Computed properties of AgSnSeF (P4/nmm)

This crystal was derived from AgPbSeF (P4/nmm; itself a constructed crystal) by replacing Pb by Sn.

The geometry is from r2SCAN (our DFT code, 500 eV cutoff) under symmetry constraints. Single-point runs followed with the hybrid HSE06 (VASP). Values from PBEsol (our DFT code) follow a separate relaxation.

Computing times, on virtual CPUs of a shared AMD EPYC server
Method | k-points | One run
r2SCAN (our DFT code) | 9×9×4 | 58 s on 1 CPU
r2SCAN (VASP) | 9×9×4 | not given
PBEsol (our DFT code) | 9×9×4 | 34 s on 1 CPU
MS2 (GPAW) | 9×9×4 | not given
HSE06 (VASP) | 8×8×4 | not given
RS-DDH (our DFT code) | 5×5×2 | 59 s on 1 CPU
One run is the wall time to compute the 8-atom cell from scratch, at fixed geometry with those k-points, plus any analysis of its bands, orbitals and charges, which differs between methods. HSE06 (VASP) takes its exact exchange from every second k-point along each axis. One run of RS-DDH (our DFT code) leaves out the run for its permittivity.

A machine-learned potential finds that this structure, once disturbed, distorts and gains at least 17 meV per atom. The HSE06 k-mesh misses a band edge, which was reached by a step of 0.25 eV along the r2SCAN bands.

The crystal is tetragonal (P4/nmm). Its primitive cell in extended XYZ format, in Å:
8
Lattice="-4.0592 0 0 0 -4.0592 0 0 0 9.4746" pbc="T T T"
F 0 0 4.737
F -2.03 -2.03 4.737
Se -2.03 0 7.565
Se 0 -2.03 1.91
Ag 0 0 0
Ag -2.03 -2.03 0
Sn -2.03 0 3.27
Sn 0 -2.03 6.204

Sn has 4 F at 2.50 and 4 Se at 3.18 Å.

At 0 K, PBEsol finds it unstable, with imaginary vibration at the zone centre (down to 61i cm⁻¹).

Property | r2SCAN | HSE06 | PBEsol
Band gap (eV) | 1.22 | 1.67 | 0.87
Formation energy (eV/atom) | −0.985 | n/a | −0.936
Volume per atom (Å³) | 19.51 | n/a | 18.81
Harmonic-mean electron mass (m_e) | 0.658 | n/a | n/a
Harmonic-mean hole mass (m_e) | 0.54 | n/a | 0.40
Highest TO phonon at Γ (cm⁻¹) | n/a | n/a | 236

In r2SCAN the gap is indirect; the conduction edge is mainly Sn p. N12 in the program VASP disagrees on the harmonic-mean electron mass, giving 0.272 m_e.